Relaxed surfaces of Zr3SiO8 (I-42m)

Miller indices refer to the conventional cell with roughly a = 5.0 Å, c = 10.5 Å. A slab's termination, or an adsorbate's site, needn't be the most stable one. Unless it was free, the lattice is the bulk crystal's, which may come from another functional.

A (112) slab (32 O, 4 Si and 12 Zr atoms), relaxed in r2SCAN+rVV10 with the first 20 atoms held:
48
Lattice="6.2809 0 0 0 7.0111 0 0 0 25.9112" pbc="T T F"
O 4.502 0 11.178
Zr 2.368 0 11.345
Zr 5.508 1.753 11.345
Si 2.368 3.506 11.345
Zr 5.508 5.258 11.345
O 3.097 2.096 11.836
O 3.097 4.915 11.836
O 0.852 3.506 12.024
O 0.469 0 12.594
O 5.3 2.176 13.317
O 5.3 4.835 13.317
O 3.018 0 13.385
O 2.545 3.506 14.087
Si 0.411 0 14.254
Zr 3.552 1.753 14.254
Zr 0.411 3.506 14.254
Zr 3.552 5.258 14.254
O 1.141 1.41 14.744
O 1.141 5.601 14.744
O 5.176 0 14.933
O 2.983 2.158 7.538
O 2.983 4.853 7.538
O 0.751 0 7.59
O 0.113 3.506 7.904
Zr 1.25 1.753 8.363
Zr 4.182 3.506 8.389
Zr 1.25 5.258 8.363
O 5.077 1.412 9.044
O 5.077 5.599 9.044
Si 4.39 0 9.197
O 2.803 0 9.261
O 2.364 3.506 9.702
O 0.971 1.333 10.416
O 0.971 5.678 10.416
O 4.979 3.506 10.473
O 4.784 3.506 15.513
O 3.309 1.331 16.177
O 3.309 5.68 16.177
O 1.076 3.506 16.317
O 0.592 0 17.213
Zr 4.653 0 17.202
Zr 1.654 1.735 17.161
Si 4.701 3.506 17.207
Zr 1.654 5.276 17.161
O 5.467 2.09 17.649
O 5.467 4.921 17.649
O 3.123 3.506 17.798
O 2.975 0 18.291

A (211) slab (40 O, 5 Si and 15 Zr atoms), relaxed in r2SCAN+rVV10 with the first 24 atoms held:
60
Lattice="6.2809 0 0 0.4113 9.404 0 0 0 26.6441" pbc="T T F"
O 1.927 7.467 11.26
Si 0.411 8.097 11.513
O 5.716 2.757 11.713
O 4.086 8.904 11.837
O 3.76 5.771 12.011
O 6.223 0.234 12.132
Zr 5.508 4.745 12.055
O 1.639 4.162 12.191
Zr 4.324 1.392 12.597
O 5.963 7.117 12.638
O 2.19 1.547 12.66
Zr 3.552 7.444 13.14
O 3.884 3.461 13.429
Si 2.368 4.091 13.682
O 1.803 8.155 13.881
O 6.042 4.898 14.006
Zr 1.184 0.739 14.224
O 5.716 1.766 14.18
O 2.31 5.632 14.301
O 3.595 0.156 14.359
O 1.639 3.111 14.807
Zr 0.411 6.791 14.766
O 4.558 6.945 14.828
Zr 5.508 3.438 15.308
O 6.267 7.006 7.783
O 4.685 3.666 8.076
O 4.447 9.215 8.202
Zr 6.339 8.928 8.417
Zr 5.229 5.543 8.741
O 3.527 6.557 9.237
O 5.803 1.707 9.316
O 1.391 0.122 9.493
Si 4.503 2.716 9.451
O 1.68 3.564 9.626
Zr 3.545 8.618 9.893
O 5.782 8.13 10.153
O 3.465 1.677 10.28
O 4.219 4.142 10.326
O 6.451 5.54 10.343
Zr 2.32 5.249 10.527
Zr 1.196 1.995 10.711
O 6.143 8.846 15.833
Si 4.148 0.037 15.954
O 1.697 0.866 16.247
O 3.844 4.149 16.18
O 1.792 7.218 16.208
Zr 3.495 6.225 16.399
O 4.276 1.611 16.491
O 5.868 5.729 16.581
Zr 2.368 2.855 16.931
O 0.254 2.953 16.939
O 3.861 8.376 17.008
O 1.969 4.972 17.548
Zr 1.218 8.8 17.498
Si 0.477 5.563 17.996
Zr 5.266 2.538 18.462
O 0.683 7.1 18.541
O 6.243 0.806 18.654
O 3.298 2.596 18.665
O 5.947 4.464 18.917

A (107) slab (64 O, 8 Si and 24 Zr atoms), relaxed in r2SCAN+rVV10 with the first 36 atoms held:
96
Lattice="4.9576 0 0 -2.4788 18.1173 0 0 0 26.9139" pbc="T T F"
Si 2.479 10.12 11.481
O 0.94 3.416 11.743
O 1.482 6.074 11.778
Zr 2.479 17.992 11.837
O -1.482 11.328 12.035
O -0.94 13.877 12.104
Zr 0 7.746 12.194
O 4.018 1.615 12.283
O 3.476 4.165 12.352
O 1.482 9.419 12.609
O 0.94 12.077 12.645
Zr 0 15.618 12.55
Si 2.479 5.372 12.907
O 1.482 1.326 13.204
O -1.539 16.785 13.169
Zr 2.479 13.244 13.263
O 3.476 6.58 13.462
O -0.94 9.129 13.53
Zr 0 2.998 13.62
O 1.539 14.985 13.71
O 0.997 17.534 13.778
O 1.482 4.671 14.035
Zr 0 10.87 13.976
O 0.94 7.329 14.071
Si 2.479 0.624 14.333
O -1.539 12.037 14.595
O -0.997 14.695 14.631
Zr 2.479 8.496 14.689
O 3.476 1.832 14.888
O 4.018 4.381 14.956
Zr 2.479 16.368 15.046
O 1.539 10.237 15.136
O 0.997 12.786 15.204
Zr 0 6.122 15.402
O 0.94 2.581 15.497
O -0.997 18.04 15.461
O 4.244 2.197 7.573
O 1.23 10.271 7.715
O 1.292 0.158 8.117
Zr 2.963 3.665 8.256
O 3.596 8.142 8.274
O 4.056 5.242 8.493
Si 0.258 1.341 8.598
Zr 2.196 11.78 8.573
O 0.752 12.951 8.926
O 1.348 15.726 8.929
Zr -0.013 9.396 9.006
O 1.646 5.257 9.105
O 1.292 2.56 9.174
O -1.03 11.094 9.38
Zr 0.059 17.232 9.397
O -1.745 13.596 9.483
O 4.132 0.593 9.639
Zr 2.694 6.974 9.57
O 3.702 3.257 9.999
Si 2.329 14.907 9.967
O 1.026 8.069 10.134
O 1.454 10.81 10.35
Zr 0.155 4.744 10.36
O -1.479 16.041 10.454
Zr -0.112 12.6 10.703
O 1.612 0.467 10.765
O 4.052 6.378 10.9
O 3.509 8.924 10.923
Zr 2.435 2.236 11.227
O 1.392 14.258 11.189
O 0.935 16.846 11.282
Si -0.001 13.985 15.73
O 3.362 7.186 15.956
O -1.084 9.804 16.046
Zr 2.605 3.479 16.194
O 0.997 15.182 16.301
O 1.594 17.782 16.443
Zr 2.377 11.543 16.541
O 1.514 5.376 16.657
O 1.025 8.056 16.776
O -1.019 13.254 16.857
O -1.52 15.899 16.943
Zr 0.196 1.373 16.972
Si -0.095 9.24 17.257
O 3.496 2.339 17.465
Zr 0.034 17.088 17.506
O 4.109 5.375 17.652
O 0.766 10.539 17.733
Zr 2.646 6.974 17.868
O 1.441 13.028 17.877
O 1.032 3.328 17.999
Si 0.663 4.871 18.071
O 1.352 0.364 18.223
Zr 2.368 14.777 18.22
O -1.035 8.418 18.338
O 3.245 11.15 18.304
Zr -0.319 12.392 18.66
O 1.069 16.077 18.889
O 1.402 5.907 19.08
O -1.28 13.902 19.48

A (102) slab (48 O, 6 Si and 18 Zr atoms), relaxed in r2SCAN+rVV10 with the first 24 atoms held:
72
Lattice="4.9576 0 0 0 14.3859 0 0 0 24.9303" pbc="T T F"
O 4.018 5.689 11.092
O 1.482 9.21 11.099
O 0.997 1.683 11.451
O 3.419 12.469 11.526
Si 0 0.359 11.567
O 3.419 2.635 11.609
Zr 0 3.956 11.567
Zr 0 7.552 11.567
Zr 0 11.149 11.567
O 0.997 13.421 11.684
O 1.482 5.894 12.035
O 4.018 9.416 12.042
O 3.961 0.309 12.895
O 1.539 11.173 12.888
O 3.476 7.167 13.247
O 0.94 3.568 13.322
Zr 2.479 2.247 13.363
Si 2.479 5.844 13.363
O 0.94 8.12 13.405
Zr 2.479 9.44 13.363
Zr 2.479 13.037 13.363
O 3.476 4.52 13.48
O 1.539 0.514 13.838
O 3.961 11.378 13.831
O 4.277 9.281 7.165
O 0.86 12.602 7.184
O 3.531 1.318 7.853
O 0.949 5.261 7.892
O 3.391 6.391 7.873
Zr 4.901 7.617 8.036
Zr 4.941 11.021 7.993
Zr 4.923 14.359 8.042
O 1.063 2.433 8.113
O 3.649 12.766 8.26
Si 0.486 3.878 8.549
O 1.438 9.341 8.477
O 3.929 3.782 9.181
O 1.546 0.141 9.261
Zr 2.609 1.975 9.507
Zr 2.561 5.804 9.536
O 0.984 7.069 9.747
O 3.442 10.614 9.683
O 3.543 8.029 9.812
Si 2.447 9.299 9.755
O 0.874 11.596 9.795
Zr 2.465 12.831 9.834
O 1.427 3.984 10.003
O 4.01 0.292 10.186
O 1.532 5.911 14.744
O 3.906 2.219 14.927
Zr 4.944 7.757 15.097
O 3.352 8.993 15.135
O 1.064 12.56 15.119
O 0.964 9.975 15.248
Si 4.925 11.29 15.175
O 3.463 13.519 15.184
Zr 0.082 0.399 15.395
Zr 0.13 4.228 15.423
O 1.45 2.42 15.749
O 4.025 6.062 15.67
Si 2.964 2.325 16.381
O 3.917 11.248 16.453
O 1.171 7.823 16.671
O 3.542 3.77 16.817
Zr 2.444 6.23 16.888
Zr 2.462 9.568 16.937
Zr 2.422 12.972 16.894
O 3.428 0.942 17.038
O 1.052 4.885 17.077
O 0.912 14.197 17.057
O 3.339 7.986 17.746
O 1.798 11.308 17.765

A (111) slab (56 O, 7 Si and 21 Zr atoms), relaxed in r2SCAN+rVV10 with the first 30 atoms held:
84
Lattice="7.0111 0 0 -3.5055 10.997 0 0 0 26.7759" pbc="T T F"
Zr 1.753 3.029 11.52
Zr 5.258 3.029 11.52
O 0 2.014 11.625
O 3.506 4.775 11.745
O -2.176 9.407 11.816
O 2.176 9.407 11.816
Zr 0 0 12.35
Si 3.506 0 12.35
O 0 4.556 12.396
O 0 7.224 12.484
O 2.096 0.833 12.631
O 4.915 0.833 12.631
Zr -1.753 7.968 13.181
Zr 1.753 7.968 13.181
O 3.506 6.954 13.286
O 0 9.715 13.406
O 2.176 3.35 13.477
O 4.835 3.35 13.477
Si 0 4.94 14.012
Zr 3.506 4.94 14.012
O 0 1.166 14.145
O 3.506 9.496 14.057
O -1.41 5.773 14.292
O 1.41 5.773 14.292
Zr 1.753 1.911 14.842
Zr 5.258 1.911 14.842
O 3.506 0.896 14.948
O 0 3.657 15.068
O -1.329 8.289 15.138
O 1.329 8.289 15.138
O 0 3.345 7.408
O 3.506 2.981 7.896
Zr 1.638 4.086 8.3
Zr 5.373 4.086 8.3
O 0 5.609 8.457
O -1.376 10.645 8.502
O 1.376 10.645 8.502
Zr 3.506 0.965 8.977
O 3.506 5.367 9.013
O 3.506 8.522 9.058
O 1.383 2.082 9.358
O 5.628 2.082 9.358
O 0 8.103 9.649
Si 0 1.407 9.737
Zr -1.787 9.169 9.778
Zr 1.787 9.169 9.778
O -1.318 4.435 10.208
O 1.318 4.435 10.208
O 3.506 10.898 10.208
Zr 0 6.144 10.519
Si 3.506 5.995 10.559
O 3.506 2.307 10.762
O -2.103 6.86 10.822
O 2.103 6.86 10.822
O 0 10.607 10.757
Zr 0 9.898 15.572
Si 3.506 10.01 15.601
O 3.506 3.443 15.73
O 3.506 6.198 15.874
O -2.078 10.785 15.866
O 2.078 10.785 15.866
Zr -1.789 6.928 16.68
Zr 1.789 6.928 16.68
O 3.506 8.741 16.671
O 1.322 2.264 16.778
O 5.689 2.264 16.778
O 0 5.958 16.819
Zr 0 3.914 17.256
Si 3.506 3.89 17.351
O 0 8.738 17.395
O 3.506 0.247 17.571
O 2.061 4.688 17.552
O 4.95 4.688 17.552
O 0 0.027 18.245
Zr 1.65 1.192 18.367
Zr 5.361 1.192 18.367
O 3.506 2.615 18.453
O -2.134 7.541 18.54
O 2.134 7.541 18.54
Si 0 9.871 18.563
Zr 3.506 8.906 18.704
O 0 2.498 18.956
O -1.396 10.186 19.338
O 1.396 10.186 19.338
